Relaxed point defects in W3S7Na (P1)

Each is one defect in a periodic cell, named by the atoms that it adds and removes. Nearby atoms may have rearranged, and its site needn't be the most stable one. Unless it was free, the lattice is the bulk crystal's, which may come from another functional.

One interstitial W atom (Na8S56W25, charge -1, atomic moments summing to 0.8 μB), loosely relaxed in r2SCAN+rVV10:
89
Lattice="5.1942 0.7487 11.5263 12.6495 0.0392 -1.1698 1.6032 13.6614 0.6678" pbc="T T T"
W 7.755 2.659 -0.555
W 9.361 5.365 -0.524
W 4.595 2.654 -0.266
W 6.189 5.393 -0.217
W 7.747 8.162 -0.194
W 9.307 10.863 -0.206
W 3.001 5.378 0.049
W 4.598 8.108 0.095
W 6.177 10.856 0.079
W 3.016 10.843 0.38
S 12.641 1.669 0.495
S 9.49 1.648 0.764
S 11.075 4.385 0.815
S 12.61 7.146 0.789
S 14.221 9.874 0.847
S 6.314 1.653 1.091
S 7.91 4.378 1.123
S 9.526 7.15 1.084
S 11.065 9.849 1.09
S 12.647 12.593 1.125
S 3.151 1.646 1.363
S 4.726 4.378 1.411
S 9.501 12.607 1.438
S 6.325 7.118 1.454
S 7.893 9.869 1.458
S 1.564 4.366 1.675
S 3.124 7.103 1.71
S 4.743 9.858 1.742
S 6.316 12.595 1.726
S 3.163 12.581 2.028
S 13.385 4.545 3.841
S 8.632 2.024 3.912
S 9.865 8.641 4.313
S 14.541 11.501 4.387
Na 11.027 3.258 4.463
Na 4.599 2.992 4.609
S 6.64 4.954 4.56
S 7.914 11.666 4.595
S 2.385 1.271 4.745
Na 12.24 10.026 4.726
Na 5.814 9.868 4.83
W 14.289 2.861 4.943
S 3.608 8.234 4.881
W 15.542 9.713 5.235
Na 15.199 6.228 5.388
W 7.798 3.323 5.482
W 9.039 10.131 5.71
Na 8.474 6.697 5.916
S 15.984 3.646 6.077
Na 9.337 13.527 6.178
S 12.808 1.934 6.269
Na 15.772 13.081 6.408
S 14.039 8.547 6.501
S 6.468 2.092 6.708
S 9.443 4.166 6.664
S 10.653 11.117 6.83
S 7.638 9.111 7.036
S 4.598 10.328 7.717
W 15.756 9.101 7.972
S 17.569 8.001 9.048
S 14.383 2.609 9.204
S 15.952 5.334 9.216
S 15.876 10.93 9.415
S 11.221 2.599 9.506
S 12.804 5.329 9.538
S 17.566 13.528 9.544
S 14.352 8.048 9.553
S 8.069 2.59 9.79
S 9.657 5.335 9.845
S 12.794 10.785 9.848
S 11.225 8.057 9.864
S 14.376 13.523 9.858
S 4.9 2.568 10.079
S 6.486 5.298 10.09
S 11.23 13.513 10.146
S 8.072 8.043 10.152
S 9.642 10.763 10.165
S 6.501 10.773 10.414
S 8.075 13.494 10.439
W 16.117 3.416 10.66
W 17.677 6.144 10.672
W 16.143 8.907 10.93
W 17.713 11.603 10.998
W 19.29 14.358 11.021
W 16.124 14.34 11.294
W 6.623 3.388 11.54
W 12.958 14.344 11.615
W 6.605 8.874 11.877
W 9.794 14.33 11.896

One interstitial S atom (Na8S57W24, charge +2), loosely relaxed in r2SCAN+rVV10:
89
Lattice="5.1942 0.7487 11.5263 12.6495 0.0392 -1.1698 1.6032 13.6614 0.6678" pbc="T T T"
W 11.021 2.613 -0.852
W 12.615 5.355 -0.809
W 7.861 2.606 -0.559
W 9.447 5.338 -0.511
W 11.039 8.077 -0.5
W 12.617 10.821 -0.489
W 14.2 13.552 -0.507
W 4.699 2.591 -0.272
W 6.293 5.326 -0.231
W 7.879 8.075 -0.224
W 9.454 10.809 -0.215
W 1.535 2.581 0.02
W 3.123 5.307 0.073
W 4.712 8.061 0.064
W 1.546 8.048 0.367
W 3.132 10.787 0.373
S 12.743 1.61 0.49
S 9.583 1.601 0.785
S 11.174 4.332 0.833
S 12.765 7.084 0.849
S 14.346 9.818 0.854
S 6.418 1.586 1.071
S 8.006 4.324 1.117
S 9.596 7.075 1.147
S 12.755 12.564 1.143
S 11.176 9.817 1.161
S 3.26 1.576 1.356
S 4.85 4.305 1.417
S 6.439 7.06 1.408
S 8.014 9.812 1.43
S 9.592 12.547 1.435
S 1.681 4.295 1.704
S 3.272 7.046 1.713
S 4.862 9.8 1.716
S 6.434 12.546 1.695
S 3.286 12.529 2.014
S 14.716 2.1 3.312
S 8.38 2.41 3.915
S 14.349 11.465 3.881
S 13.209 5.31 4.003
Na 6.268 7.998 4.026
Na 10.738 3.999 4.262
S 6.862 10.882 4.525
Na 12.01 9.891 4.603
Na 4.46 3.406 4.776
W 14.017 3.461 4.898
S 9.154 8.108 4.868
S 3.521 8.325 4.9
S 6.464 5.363 4.984
W 15.623 10.041 4.973
Na 14.822 13.843 5.303
W 7.629 3.579 5.618
S 5.056 11.659 5.593
Na 14.994 6.606 5.803
W 8.465 9.927 5.831
S 12.469 2.435 6.066
S 15.737 3.961 6.143
S 10.163 11.238 6.307
Na 9.319 13.875 6.28
S 14.335 9.285 6.547
S 6.319 2.284 6.801
S 9.352 4.201 6.787
Na 7.938 6.568 7.32
S 4.781 10.874 7.424
S 7.268 9.484 7.558
S 14.489 2.553 9.205
S 16.079 5.294 9.26
S 17.661 8.015 9.264
S 11.329 2.549 9.494
S 12.92 5.277 9.533
S 14.51 7.993 9.576
S 16.093 10.736 9.573
S 17.668 13.471 9.562
S 8.167 2.537 9.783
S 9.759 5.273 9.847
S 11.347 7.991 9.843
S 12.929 10.726 9.842
S 14.511 13.462 9.845
S 4.996 2.52 10.087
S 6.587 5.256 10.116
S 9.756 10.717 10.135
S 11.343 13.457 10.123
S 8.187 7.963 10.157
S 8.174 13.439 10.431
S 6.591 10.719 10.469
W 16.229 14.294 11.309
W 11.487 11.547 11.585
W 13.071 14.285 11.587
W 9.904 14.275 11.875

One interstitial S atom (Na8S57W24, charge -2), loosely relaxed in r2SCAN+rVV10:
89
Lattice="5.1942 0.7487 11.5263 12.6495 0.0392 -1.1698 1.6032 13.6614 0.6678" pbc="T T T"
W 10.978 2.563 -0.856
W 12.56 5.304 -0.825
W 7.813 2.547 -0.558
W 9.397 5.279 -0.511
W 10.983 8.02 -0.503
W 12.566 10.759 -0.521
W 4.648 2.536 -0.249
W 6.241 5.274 -0.22
W 7.82 8.006 -0.239
W 9.399 10.75 -0.225
W 1.493 2.532 0.012
W 3.073 5.269 0.06
W 4.661 8.001 0.078
W 7.821 13.477 0.081
W 1.498 7.999 0.363
W 3.081 10.733 0.376
W 4.672 13.474 0.372
S 12.699 1.554 0.482
S 9.542 1.539 0.773
S 11.13 4.28 0.829
S 12.712 7.03 0.844
S 14.287 9.774 0.851
S 6.374 1.53 1.095
S 7.959 4.261 1.128
S 9.538 7.018 1.143
S 11.127 9.769 1.145
S 12.704 12.502 1.118
S 3.208 1.52 1.387
S 4.791 4.264 1.422
S 6.39 7.013 1.43
S 7.961 9.735 1.402
S 9.563 12.493 1.415
S 1.628 4.262 1.679
S 3.218 7 1.727
S 4.817 9.75 1.724
S 6.381 12.477 1.73
S 3.234 12.475 2.023
S 14.444 2.574 3.128
S 8.569 1.952 4.024
S 14.292 11.791 4.062
S 8.297 11.127 4.153
S 12.813 5.388 4.529
Na 10.887 3.324 4.591
S 6.398 4.776 4.642
Na 4.491 2.577 4.846
Na 12.069 10.339 4.815
S 5.93 13.668 4.83
W 14.044 3.613 4.997
S 10.182 8.234 4.959
Na 16.233 13.722 5.044
S 3.777 8.841 5.081
W 15.393 10.293 5.25
Na 5.77 11.011 5.181
Na 15.068 6.851 5.365
W 7.69 3.253 5.574
W 9.049 9.933 5.807
Na 8.482 13.475 5.764
S 15.948 4.208 5.916
Na 8.054 6.674 5.969
S 12.915 2.188 6.226
S 13.992 9.19 6.533
S 16.879 11.335 6.453
S 9.288 4.254 6.703
S 6.492 2.009 6.899
S 10.387 11.273 6.925
S 7.35 9.218 7.004
S 14.448 2.511 9.201
S 16.024 5.238 9.252
S 17.611 7.968 9.257
S 11.272 2.489 9.508
S 12.864 5.219 9.539
S 17.624 13.418 9.539
S 14.462 7.929 9.566
S 16.027 10.67 9.565
S 8.133 2.482 9.792
S 11.281 7.929 9.842
S 12.871 10.669 9.83
S 14.447 13.411 9.841
S 9.711 5.21 9.851
S 4.953 2.47 10.077
S 6.542 5.207 10.105
S 8.133 7.927 10.146
S 11.293 13.409 10.131
S 9.7 10.656 10.152
S 6.554 10.655 10.432
S 8.141 13.386 10.435
W 19.35 14.246 11.008
W 16.185 14.242 11.285
W 11.438 11.494 11.581

One interstitial S atom (Na8S57W24, charge +1, atomic moments summing to 0.7 μB), loosely relaxed in r2SCAN+rVV10:
89
Lattice="5.1942 0.7487 11.5263 12.6495 0.0392 -1.1698 1.6032 13.6614 0.6678" pbc="T T T"
W 11.015 2.596 -0.851
W 12.608 5.336 -0.794
W 7.853 2.588 -0.556
W 9.438 5.319 -0.492
W 11.029 8.056 -0.485
W 12.609 10.798 -0.503
W 4.692 2.574 -0.273
W 6.285 5.311 -0.204
W 7.869 8.055 -0.203
W 9.443 10.789 -0.208
W 1.527 2.566 0.024
W 3.114 5.293 0.09
W 4.702 8.039 0.096
W 6.284 10.781 0.066
W 1.54 8.029 0.378
W 3.12 10.768 0.382
S 12.737 1.587 0.492
S 9.578 1.575 0.776
S 11.167 4.307 0.844
S 12.758 7.068 0.864
S 14.329 9.807 0.857
S 6.408 1.564 1.072
S 8 4.296 1.135
S 12.741 12.546 1.124
S 9.588 7.055 1.166
S 11.173 9.807 1.159
S 3.254 1.553 1.35
S 4.839 4.28 1.43
S 6.431 7.05 1.447
S 8.001 9.799 1.443
S 9.588 12.534 1.429
S 1.672 4.273 1.716
S 3.258 7.028 1.74
S 4.856 9.792 1.737
S 6.418 12.529 1.694
S 3.272 12.517 2.014
S 8.387 2.267 3.891
S 14.134 11.418 3.865
S 13.106 5.222 3.977
Na 6.395 8.363 4.048
Na 10.775 3.709 4.196
S 2.262 2.159 4.444
S 7.313 11.374 4.634
S 9.416 8.468 4.676
Na 4.508 3.71 4.826
S 6.763 5.386 4.839
W 14.055 3.445 4.873
S 3.521 8.375 4.926
Na 11.945 10.024 4.954
W 15.506 10.078 4.984
Na 15.043 13.79 5.038
W 7.708 3.509 5.569
Na 14.833 6.702 5.691
W 8.598 10.118 5.892
S 4.61 11.776 5.859
Na 8.804 13.684 5.944
S 12.577 2.25 5.968
S 15.698 4.094 6.16
S 14.223 9.28 6.589
S 6.271 2.329 6.718
S 9.449 4.01 6.778
S 10.191 11.346 6.787
Na 8.416 6.671 6.901
S 7.255 9.267 7.385
S 4.547 10.809 7.632
S 14.481 2.543 9.201
S 16.071 5.283 9.276
S 17.654 7.996 9.279
S 11.322 2.532 9.493
S 17.659 13.451 9.548
S 12.908 5.267 9.551
S 14.501 7.971 9.595
S 16.073 10.705 9.583
S 8.157 2.525 9.779
S 14.497 13.438 9.841
S 9.752 5.265 9.859
S 11.334 7.973 9.871
S 12.917 10.702 9.855
S 4.99 2.508 10.084
S 6.581 5.245 10.131
S 11.335 13.434 10.12
S 8.182 7.946 10.176
S 9.743 10.687 10.161
S 8.165 13.416 10.428
S 6.594 10.686 10.454
W 19.385 14.283 11.011
W 16.219 14.275 11.295
W 13.06 14.266 11.586
W 9.895 14.256 11.869

One interstitial S atom (Na8S57W24, charge -1, atomic moments summing to 0.6 μB), relaxed in r2SCAN+rVV10:
89
Lattice="5.1942 0.7487 11.5263 12.6495 0.0392 -1.1698 1.6032 13.6614 0.6678" pbc="T T T"
W 10.978 2.566 -0.864
W 12.561 5.307 -0.83
W 7.813 2.552 -0.569
W 9.398 5.281 -0.516
W 10.983 8.022 -0.509
W 4.653 2.544 -0.273
W 6.242 5.279 -0.228
W 7.821 8.009 -0.242
W 3.073 5.272 0.052
W 4.662 8.004 0.073
W 1.498 8 0.357
W 3.079 10.733 0.365
S 12.695 1.553 0.472
S 9.541 1.541 0.762
S 11.131 4.281 0.824
S 12.712 7.033 0.839
S 14.287 9.776 0.844
S 6.374 1.535 1.072
S 7.959 4.263 1.119
S 9.539 7.02 1.139
S 11.128 9.772 1.137
S 12.703 12.505 1.107
S 3.209 1.527 1.356
S 4.792 4.263 1.407
S 6.391 7.015 1.425
S 7.965 9.738 1.398
S 9.563 12.499 1.401
S 1.629 4.268 1.672
S 3.218 7.001 1.72
S 4.813 9.751 1.718
S 6.382 12.482 1.703
S 3.23 12.477 2.004
S 14.391 2.568 3.12
S 8.52 1.934 4.019
S 14.317 11.762 4.025
S 8.354 11.152 4.167
S 12.761 5.377 4.541
Na 10.829 3.318 4.598
S 6.414 4.797 4.61
Na 4.428 2.745 4.807
Na 12.125 10.27 4.782
S 10.191 8.212 4.928
W 13.993 3.607 4.997
S 3.815 8.835 5.106
Na 5.84 10.878 5.231
S 5.975 13.654 5.209
Na 15.995 13.783 5.16
W 15.439 10.312 5.253
Na 15.033 6.855 5.371
W 7.634 3.233 5.567
W 9.106 9.919 5.802
S 15.889 4.197 5.926
Na 8.716 13.418 5.873
Na 8.072 6.659 5.999
S 12.874 2.174 6.228
S 16.916 11.405 6.432
S 14.053 9.233 6.565
S 9.225 4.186 6.739
S 6.377 2.001 6.855
S 10.48 11.212 6.928
S 7.42 9.232 7.026
S 14.449 2.515 9.191
S 16.025 5.243 9.246
S 17.611 7.97 9.252
S 11.276 2.495 9.489
S 12.866 5.226 9.531
S 17.623 13.418 9.529
S 14.462 7.931 9.563
S 16.028 10.671 9.557
S 8.125 2.489 9.781
S 9.713 5.221 9.837
S 11.283 7.935 9.837
S 12.873 10.669 9.826
S 14.451 13.409 9.826
S 4.952 2.476 10.068
S 6.54 5.212 10.1
S 8.133 7.93 10.141
S 9.701 10.656 10.144
S 11.295 13.403 10.122
S 6.552 10.654 10.425
S 8.135 13.385 10.42
W 17.76 11.51 10.997
W 19.347 14.248 10.996
W 14.595 11.501 11.293
W 16.184 14.244 11.273
W 6.681 3.287 11.535
W 11.438 11.489 11.579
W 13.022 14.232 11.587
W 9.858 14.222 11.875

Na in place of one W atom (Na9S56W23, charge +1), loosely relaxed in r2SCAN+rVV10:
88
Lattice="5.1942 0.7487 11.5263 12.6495 0.0392 -1.1698 1.6032 13.6614 0.6678" pbc="T T T"
W 12.483 5.317 -0.818
W 9.313 5.313 -0.533
W 10.895 8.059 -0.523
W 6.157 5.307 -0.241
W 7.734 8.041 -0.236
W 2.988 5.293 0.055
W 4.573 8.024 0.076
W 1.422 8.025 0.368
S 12.621 1.586 0.475
S 9.457 1.571 0.753
S 11.035 4.306 0.816
S 12.62 7.06 0.838
S 14.203 9.809 0.844
S 6.294 1.562 1.056
S 7.876 4.295 1.099
S 9.458 7.05 1.128
S 11.045 9.8 1.123
S 12.627 12.533 1.109
S 3.129 1.554 1.339
S 4.716 4.283 1.399
S 6.306 7.04 1.419
S 7.884 9.785 1.404
S 9.479 12.525 1.393
S 1.556 4.265 1.686
S 3.136 7.017 1.725
S 4.725 9.782 1.711
S 6.294 12.519 1.684
S 3.144 12.509 1.998
S 13.094 4.658 3.769
S 8.403 2.258 3.869
Na 5.796 10.041 4.439
S 8.073 11.714 4.352
Na 10.879 3.177 4.494
S 6.65 5.331 4.502
Na 4.456 3.596 4.669
S 2.449 1.598 4.768
S 10.495 9.034 4.803
S 15.346 9.76 4.776
W 14.163 3.115 4.928
S 3.763 8.163 5.13
Na 14.586 6.512 5.275
W 7.688 3.627 5.44
Na 8.727 6.923 5.632
W 9.074 10.4 5.783
Na 8.852 13.874 6.042
S 15.749 4.095 6.069
S 12.765 2.06 6.262
S 4.11 11.13 6.389
Na 16.029 13.529 6.476
S 9.401 4.363 6.596
S 14.721 8.981 6.591
S 6.282 2.513 6.692
S 7.554 9.185 6.824
Na 12.219 9.923 6.876
S 10.155 11.7 7.184
Na 4.951 8.767 7.728
S 14.37 2.543 9.183
S 15.95 5.269 9.241
S 17.538 7.982 9.272
S 11.195 2.524 9.473
S 12.781 5.256 9.515
S 15.956 10.709 9.537
S 17.54 13.448 9.523
S 14.364 7.971 9.551
S 8.041 2.517 9.76
S 9.622 5.249 9.83
S 11.196 7.968 9.835
S 12.787 10.697 9.828
S 14.375 13.439 9.817
S 4.871 2.504 10.061
S 6.458 5.236 10.102
S 8.046 7.952 10.143
S 11.211 13.435 10.112
S 9.612 10.674 10.153
S 6.469 10.674 10.422
S 8.047 13.416 10.408
W 16.093 3.341 10.656
W 12.926 3.33 10.942
W 17.678 11.537 10.994
W 19.266 14.282 10.991
W 9.764 3.317 11.237
W 14.521 11.532 11.281
W 16.103 14.273 11.271
W 6.602 3.308 11.524
W 11.35 11.525 11.571
W 12.941 14.26 11.572
W 8.184 11.515 11.884
W 9.771 14.252 11.859

Na in place of one W atom (Na9S56W23, charge -1, atomic moments summing to 1.7 μB), relaxed in r2SCAN+rVV10:
88
Lattice="5.1942 0.7487 11.5263 12.6495 0.0392 -1.1698 1.6032 13.6614 0.6678" pbc="T T T"
W 10.963 2.538 -0.838
W 12.557 5.268 -0.781
W 7.867 2.469 -0.561
W 9.373 5.258 -0.479
W 10.973 7.983 -0.472
W 12.544 10.728 -0.507
W 6.213 5.371 -0.172
W 7.824 8.038 -0.183
W 9.412 10.709 -0.203
W 1.403 2.446 0.026
W 3.074 5.351 0.112
W 4.651 8.046 0.121
W 6.233 10.763 0.079
W 1.462 8 0.403
W 3.04 10.701 0.386
S 12.638 1.505 0.515
S 9.572 1.491 0.786
S 11.107 4.254 0.86
S 12.697 6.997 0.883
S 14.253 9.765 0.879
S 6.521 1.426 1.089
S 7.909 4.225 1.122
S 12.684 12.459 1.138
S 9.526 6.993 1.179
S 11.129 9.728 1.169
S 3.043 1.413 1.379
S 9.593 12.432 1.434
S 4.782 4.425 1.489
S 6.393 7.082 1.483
S 7.951 9.776 1.459
S 1.648 4.201 1.693
S 6.36 12.54 1.677
S 3.19 7.06 1.774
S 4.804 9.787 1.758
S 3.166 12.422 2.025
S 13.188 5.071 3.911
S 8.689 2.068 3.959
S 14.174 11.764 4.06
Na 4.62 3.635 4.393
S 2.371 1.969 4.544
Na 10.977 3.514 4.466
S 6.956 5.187 4.523
S 9.687 8.547 4.503
Na 11.95 10.159 4.486
S 7.865 11.658 4.546
W 14.269 3.409 4.888
S 3.311 8.601 4.987
Na 5.632 10.097 5.008
W 15.221 10.196 5.195
W 7.816 3.399 5.482
Na 14.75 6.761 5.587
Na 15.605 13.614 5.705
W 8.894 10.155 5.783
S 15.976 4.239 5.97
S 12.91 2.296 6.205
S 16.902 11.128 6.243
Na 9.159 13.619 6.164
Na 8.482 6.703 6.426
S 6.265 2.284 6.548
S 13.8 9.266 6.575
S 9.415 4.038 6.832
S 10.532 11.167 6.832
S 7.445 9.277 7.167
S 14.483 2.469 9.198
S 16.011 5.231 9.286
S 17.597 7.924 9.295
S 11.435 2.378 9.451
S 17.599 13.37 9.536
S 12.816 5.202 9.596
S 14.439 7.913 9.607
S 16.02 10.616 9.578
S 7.923 2.372 9.756
S 14.494 13.33 9.831
S 9.691 5.425 9.862
S 11.292 8.002 9.887
S 12.865 10.672 9.866
S 4.881 2.43 10.081
S 6.563 5.181 10.166
S 8.107 7.981 10.196
S 9.695 10.669 10.168
S 11.288 13.433 10.157
S 6.516 10.622 10.446
S 8.052 13.316 10.422
W 19.297 14.203 11.017
Na 9.83 3.28 11.242
W 16.195 14.194 11.294
W 13.109 14.19 11.586
W 9.739 14.183 11.873

Na in place of one W atom (Na9S56W23, charge -3), loosely relaxed in r2SCAN+rVV10:
88
Lattice="5.1942 0.7487 11.5263 12.6495 0.0392 -1.1698 1.6032 13.6614 0.6678" pbc="T T T"
W 10.986 2.519 -0.852
W 12.571 5.261 -0.807
W 7.826 2.504 -0.562
W 9.411 5.272 -0.496
W 10.968 7.966 -0.507
W 4.665 2.503 -0.28
W 6.257 5.238 -0.218
W 7.856 7.964 -0.218
W 1.5 2.495 0.014
W 3.082 5.23 0.07
W 4.675 7.963 0.095
W 6.255 10.694 0.06
W 1.511 7.968 0.373
W 3.084 10.683 0.366
S 12.714 1.512 0.489
S 9.552 1.496 0.774
S 11.13 4.236 0.833
S 12.714 7.001 0.849
S 14.295 9.743 0.847
S 6.38 1.49 1.069
S 7.976 4.221 1.123
S 11.144 9.731 1.11
S 12.726 12.453 1.139
S 9.559 6.983 1.182
S 3.225 1.476 1.34
S 4.807 4.215 1.413
S 6.406 6.97 1.443
S 7.983 9.714 1.427
S 9.563 12.443 1.414
S 1.639 4.214 1.696
S 3.227 6.963 1.743
S 4.82 9.714 1.731
S 6.385 12.445 1.687
S 3.245 12.434 1.995
S 15.691 9.428 3.835
S 12.694 5.035 3.938
S 14.601 11.227 3.939
S 8.447 1.799 3.969
Na 10.863 2.995 4.265
S 2.336 2.334 4.423
S 10.159 8.752 4.376
S 7.84 11.534 4.448
S 6.88 4.982 4.464
W 14.019 3.533 4.853
Na 4.571 3.693 5.134
Na 14.42 7.203 5.121
Na 15.904 13.529 5.117
Na 12.399 10.29 5.295
W 7.798 3.24 5.47
Na 5.468 10.519 5.531
Na 8.843 6.634 5.744
W 8.962 10.1 5.66
S 15.555 4.578 6.022
S 12.847 2.117 6.054
Na 15.719 10.402 6.522
S 9.532 3.962 6.603
S 6.331 2.256 6.769
S 7.556 8.895 6.858
S 10.261 11.306 6.951
S 13.612 8.792 7.101
Na 7.635 12.974 7.164
S 5.128 12.182 7.598
S 14.461 2.463 9.201
S 16.036 5.205 9.267
S 17.622 7.92 9.266
S 11.296 2.454 9.487
S 12.885 5.189 9.541
S 14.445 7.914 9.542
S 16.05 10.631 9.543
S 17.63 13.384 9.537
S 8.132 2.454 9.772
S 9.722 5.189 9.84
S 12.881 10.605 9.831
S 14.471 13.368 9.831
S 11.307 7.9 9.859
S 4.958 2.436 10.078
S 6.548 5.174 10.119
S 11.311 13.352 10.113
S 8.146 7.891 10.16
S 9.715 10.6 10.154
S 6.561 10.605 10.416
S 8.132 13.34 10.413
W 17.787 11.482 10.991
W 19.347 14.203 11.008
W 14.603 11.455 11.29
W 16.205 14.19 11.296
W 13.033 14.187 11.584
W 9.867 14.18 11.856

Na in place of one W atom (Na9S56W23, charge -5), loosely relaxed in r2SCAN+rVV10:
88
Lattice="5.1942 0.7487 11.5263 12.6495 0.0392 -1.1698 1.6032 13.6614 0.6678" pbc="T T T"
W 10.937 2.503 -0.828
W 12.526 5.262 -0.78
W 7.835 2.49 -0.534
W 9.34 5.251 -0.475
W 10.942 7.981 -0.473
W 12.517 10.72 -0.496
W 14.088 13.446 -0.494
Na 4.618 2.517 -0.256
W 6.21 5.359 -0.195
W 7.772 8.017 -0.188
W 9.385 10.721 -0.191
W 1.385 2.47 0.043
W 3.009 5.324 0.111
W 4.621 8.024 0.116
W 6.204 10.75 0.096
W 7.864 13.408 0.092
W 1.447 7.983 0.399
W 3.01 10.712 0.393
S 12.63 1.501 0.528
S 9.534 1.479 0.797
S 11.078 4.242 0.864
S 12.666 6.994 0.88
S 14.232 9.748 0.878
S 6.465 1.43 1.148
S 7.883 4.236 1.122
S 12.656 12.451 1.147
S 9.492 6.992 1.176
S 11.096 9.722 1.176
S 3.048 1.421 1.402
S 4.759 4.386 1.486
S 6.351 7.051 1.484
S 7.924 9.746 1.459
S 9.562 12.432 1.465
S 1.602 4.201 1.7
S 6.326 12.51 1.699
S 3.166 7.028 1.772
S 4.77 9.762 1.763
S 3.151 12.422 2.045
S 8.828 2.356 3.799
S 13.354 5.14 3.916
S 14.158 11.729 4.002
Na 4.873 3.641 4.144
Na 11.931 10.172 4.39
S 7.788 11.465 4.422
S 2.628 2.072 4.524
Na 11.113 3.65 4.498
S 9.776 8.473 4.622
S 7.052 5.339 4.843
W 14.425 3.448 4.869
Na 5.635 9.859 4.945
S 3.249 8.519 5.02
W 15.2 10.182 5.172
Na 15.698 13.643 5.414
Na 9.147 13.701 5.431
W 7.931 3.435 5.502
Na 14.778 6.767 5.766
W 8.91 10.131 5.77
S 13.025 2.256 6.08
S 16.058 4.272 6.055
S 16.907 11.14 6.162
S 6.377 2.128 6.343
S 13.763 9.308 6.575
S 10.497 11.336 6.697
S 9.535 3.843 6.911
S 7.479 9.303 7.197
Na 8.532 6.523 7.47
S 14.435 2.458 9.22
S 15.979 5.209 9.3
S 17.564 7.919 9.293
S 11.369 2.385 9.487
S 12.805 5.184 9.593
S 14.408 7.905 9.606
S 15.988 10.625 9.587
S 17.572 13.366 9.555
S 7.939 2.382 9.771
S 9.654 5.349 9.839
S 14.447 13.344 9.844
S 11.248 7.981 9.865
S 12.834 10.666 9.878
S 4.876 2.418 10.094
S 6.513 5.168 10.163
S 8.081 7.949 10.188
S 9.667 10.665 10.177
S 11.262 13.411 10.18
S 8.037 13.329 10.427
S 6.492 10.62 10.458
W 16.156 14.184 11.311
W 9.735 14.154 11.891

Na in place of one W atom (Na9S56W23, charge -2, atomic moments summing to 0.8 μB), relaxed in r2SCAN+rVV10:
88
Lattice="5.1942 0.7487 11.5263 12.6495 0.0392 -1.1698 1.6032 13.6614 0.6678" pbc="T T T"
W 10.967 2.53 -0.837
W 12.548 5.269 -0.779
W 7.878 2.454 -0.562
W 9.362 5.257 -0.478
W 10.966 7.983 -0.47
W 12.545 10.726 -0.504
W 6.191 5.383 -0.172
W 7.818 8.039 -0.181
W 9.413 10.71 -0.2
W 1.422 2.481 0.03
W 3.041 5.323 0.11
W 4.648 8.048 0.122
W 6.227 10.764 0.084
W 1.461 8 0.403
W 3.036 10.704 0.389
S 12.654 1.511 0.51
S 9.583 1.484 0.789
S 11.096 4.251 0.86
S 12.691 6.999 0.883
S 14.252 9.762 0.881
S 6.539 1.417 1.093
S 7.893 4.219 1.113
S 12.689 12.457 1.14
S 9.518 6.99 1.181
S 11.128 9.727 1.172
S 3.066 1.422 1.368
S 9.597 12.43 1.438
S 4.783 4.418 1.477
S 6.387 7.088 1.487
S 7.948 9.777 1.46
S 1.628 4.213 1.708
S 6.362 12.539 1.68
S 3.185 7.047 1.767
S 4.798 9.786 1.762
S 3.168 12.422 2.032
S 13.189 5.075 3.91
S 8.686 2.075 3.952
S 14.177 11.767 4.06
Na 4.627 3.644 4.33
S 2.374 1.971 4.537
Na 10.978 3.514 4.455
S 6.969 5.205 4.538
S 9.684 8.537 4.516
Na 11.943 10.165 4.461
S 7.869 11.656 4.543
W 14.277 3.413 4.88
S 3.301 8.597 4.988
Na 5.627 10.093 4.972
W 15.218 10.195 5.194
W 7.818 3.404 5.48
Na 14.746 6.759 5.601
Na 15.611 13.618 5.709
W 8.892 10.154 5.785
S 15.988 4.243 5.954
S 12.919 2.301 6.199
S 16.904 11.124 6.236
Na 9.16 13.625 6.162
S 6.259 2.288 6.531
Na 8.497 6.698 6.489
S 13.792 9.271 6.573
S 9.42 4.022 6.834
S 10.532 11.167 6.83
S 7.435 9.286 7.165
S 14.493 2.46 9.196
S 16.001 5.227 9.29
S 17.59 7.927 9.297
S 11.453 2.369 9.448
S 17.604 13.368 9.538
S 12.803 5.193 9.603
S 14.432 7.911 9.608
S 16.019 10.616 9.581
S 7.948 2.38 9.773
S 14.496 13.329 9.833
S 9.693 5.418 9.865
S 11.286 8.011 9.885
S 12.861 10.675 9.871
S 4.899 2.434 10.089
S 6.539 5.192 10.156
S 8.104 7.969 10.2
S 9.689 10.67 10.172
S 11.289 13.433 10.162
S 6.516 10.622 10.448
S 8.055 13.318 10.422
W 19.304 14.201 11.02
Na 9.855 3.277 11.24
W 16.2 14.19 11.296
W 13.107 14.178 11.589
W 9.738 14.191 11.881
